Relaxed structures: Fm-3m MgO(100) on F-43m SiC(100)

2 cells of MgO(100) on 2 of SiC(100), with [010] along [001]; the film is strained by +4.0% and +4.0% in the plane and −1.9% along its normal. The learned potential PET-MAD placed the film on the substrate, for up to three pairs of terminations. DFT then relaxed up to 6 Å on each side of the interface, with the rest of the substrate held and the rest of the film rigid, and the same atoms of each slab alone.

The interface (18 C, 18 Mg, 18 O and 18 Si atoms), relaxed in r2SCAN+rVV10:
72
Lattice="3.0762 3.0762 0 -3.0762 3.0762 0 0 0 51.2" pbc="T T F"
Si 1.528 1.548 6.752
C 1.538 2.413 8.395
C -1.538 3.746 8.392
Si 0 0.004 9.332
Si -0.002 3.078 9.332
C -0.082 1.541 10.438
C 0.082 4.617 10.436
Si 1.538 1.54 11.499
Si -1.538 1.54 11.569
C -1.538 3.093 12.618
C 1.538 3.063 12.619
Si 0 0 13.704
Si 0 3.076 13.704
C 0 1.538 14.792
C 0 4.614 14.792
Si -1.538 1.538 15.88
Si 1.538 1.538 15.88
C -1.538 3.076 16.967
C 1.538 3.076 16.967
Si 0 0 18.055
Si 0 3.076 18.055
C 0 1.538 19.142
C 0 4.614 19.142
Si -1.538 1.538 20.23
Si 1.538 1.538 20.23
C -1.536 3.076 21.317
C 1.537 3.076 21.317
Si 0 0.009 22.401
Si 0.001 3.067 22.407
C 0.001 1.53 23.513
C 0.001 4.624 23.467
Si -1.487 4.598 24.593
Si 1.488 4.598 24.593
C -1.567 3.085 25.684
C 1.569 3.085 25.684
Si 0.001 2.685 26.262
O 0.001 2.009 27.876
Mg -1.684 3.489 27.977
Mg 1.686 3.489 27.976
O 0.001 4.973 28.15
Mg 0.001 1.994 30.114
O -1.561 3.498 30.084
O 1.564 3.499 30.084
Mg 0.001 5.008 30.097
O 0.002 1.969 32.149
Mg -1.545 3.5 32.149
Mg 1.548 3.5 32.149
O 0.002 5.03 32.156
Mg 0.002 1.962 34.207
O -1.537 3.5 34.207
O 1.54 3.5 34.207
Mg 0.001 5.038 34.207
O 0.002 1.962 36.26
Mg -1.537 3.5 36.26
Mg 1.54 3.5 36.26
O 0.001 5.038 36.26
Mg 0.002 1.962 38.314
O -1.537 3.5 38.314
O 1.54 3.5 38.314
Mg 0.001 5.038 38.314
O 0 1.961 40.357
Mg -1.541 3.499 40.371
Mg 1.535 3.499 40.371
O 0 5.037 40.357
Mg 0.001 1.963 42.428
O -1.54 3.498 42.41
O 1.536 3.498 42.41
Mg 0.001 5.039 42.428
O 0 1.961 44.498
Mg -1.538 3.5 44.472
Mg 1.538 3.5 44.472
O 0 5.037 44.498

The strained slab of Fm-3m MgO(100) alone (18 Mg and 18 O atoms), relaxed in r2SCAN+rVV10:
36
Lattice="3.0762 3.0762 0 -3.0762 3.0762 0 0 0 30.24" pbc="T T F"
O 0.005 1.962 6.872
Mg -1.533 3.501 6.918
Mg 1.543 3.501 6.918
O 0.005 5.039 6.872
Mg 0.005 1.963 8.949
Mg 0.005 5.039 8.949
O -1.533 3.501 8.957
O 1.543 3.501 8.957
O 0.005 1.962 11.01
Mg -1.533 3.501 11.011
Mg 1.543 3.501 11.011
O 0.005 5.039 11.01
Mg 0.005 1.962 13.067
O -1.533 3.501 13.067
O 1.543 3.501 13.067
Mg 0.005 5.039 13.067
O 0.005 1.962 15.12
Mg -1.533 3.501 15.12
Mg 1.543 3.501 15.12
O 0.005 5.039 15.12
Mg 0.005 1.962 17.173
O -1.533 3.501 17.173
O 1.543 3.501 17.173
Mg 0.005 5.039 17.173
O 0.003 1.962 19.217
Mg -1.538 3.5 19.231
Mg 1.539 3.5 19.231
O 0.003 5.038 19.217
Mg 0.005 1.964 21.288
O -1.536 3.499 21.27
O 1.54 3.499 21.27
Mg 0.005 5.04 21.288
Mg -1.535 3.501 23.332
Mg 1.541 3.501 23.332
O 0.003 1.962 23.357
O 0.003 5.038 23.357

The interface (18 C, 18 Mg, 18 O and 18 Si atoms), relaxed in r2SCAN+rVV10:
72
Lattice="3.0762 3.0762 0 -3.0762 3.0762 0 0 0 51.84" pbc="T T F"
C -1.54 3.111 6.644
Si -2.813 3.08 7.803
Si -0.267 3.081 7.801
C -0.004 1.541 8.852
C 0.003 4.617 8.852
Si 1.538 1.551 9.95
Si 1.539 4.606 9.952
C -1.54 3.078 11.025
C 1.538 3.078 11.03
Si 0 0 12.122
Si -0.002 3.076 12.121
C 0 1.538 13.2
C 0 4.614 13.2
Si -1.538 1.538 14.288
Si 1.538 1.538 14.288
C -1.538 3.076 15.375
C 1.538 3.076 15.375
Si 0 0 16.463
Si 0 3.076 16.463
C 0 1.538 17.55
C 0 4.614 17.55
Si -1.538 1.538 18.638
Si 1.538 1.538 18.638
C -1.538 3.076 19.726
C 1.538 3.076 19.726
Si -3.071 3.073 20.818
Si 0.005 3.079 20.818
C 0.018 1.538 21.897
C 0.01 4.614 21.914
Si -1.502 1.538 22.992
Si -1.536 4.614 23.009
C -1.519 3.059 24.076
C 1.557 3.093 24.077
Si 0.033 3.163 25.187
Si 0.034 6.064 25.187
C -0.273 1.538 26.018
Mg -0.832 1.534 28.178
O -2.319 3.079 28.204
O 0.757 3.066 28.203
Mg -0.795 4.61 28.226
O -0.787 1.534 30.267
Mg -2.321 3.078 30.269
Mg 0.755 3.067 30.269
O -0.777 4.61 30.271
Mg -0.776 1.534 32.326
O -2.313 3.074 32.327
O 0.763 3.071 32.327
Mg -0.773 4.61 32.329
O -0.773 1.534 34.384
Mg -2.311 3.072 34.384
Mg 0.765 3.072 34.384
O -0.773 4.61 34.384
Mg -0.773 1.534 36.437
O -2.311 3.072 36.437
O 0.765 3.072 36.437
Mg -0.773 4.61 36.437
O -0.773 1.534 38.49
Mg -2.311 3.072 38.49
Mg 0.765 3.072 38.49
O -0.773 4.61 38.49
Mg -0.777 1.534 40.548
O -2.313 3.071 40.534
O 0.763 3.071 40.534
Mg -0.777 4.61 40.548
O -0.776 1.533 42.587
Mg -2.312 3.074 42.604
Mg 0.765 3.074 42.604
O -0.776 4.609 42.587
Mg -0.775 1.534 44.649
Mg -0.775 4.61 44.649
O -2.313 3.071 44.674
O 0.764 3.071 44.674
